Relaxed structures: Ni3Sn with Ag on 2 of 18 Ni sites

The cell and atoms relaxed within their starting symmetry. The learned potential PET-MAD chose the sites of any additives.

The crystal (Ag2Ni16Sn6), relaxed in r2SCAN:
{"group": "P-1", "cell": {"a": 6.785, "b": 6.835, "c": 6.896, "alpha": 84.96, "beta": 85.21, "gamma": 83.91}, "sites": [["Ag", "2i", 0.2326, 0.9341, 0.0796], ["Ni", "2i", 0.0825, 0.2638, 0.913], ["Ni", "2i", 0.0884, 0.91, 0.7377], ["Ni", "2i", 0.0963, 0.4073, 0.2473], ["Ni", "2i", 0.2525, 0.0913, 0.4103], ["Ni", "2i", 0.2606, 0.4206, 0.5708], ["Ni", "2i", 0.4138, 0.5772, 0.2583], ["Ni", "2i", 0.4169, 0.2552, 0.0916], ["Ni", "2i", 0.4217, 0.741, 0.584], ["Sn", "2i", 0.0753, 0.7427, 0.4233], ["Sn", "2i", 0.252, 0.576, 0.9096], ["Sn", "2i", 0.4135, 0.0909, 0.7339]]}
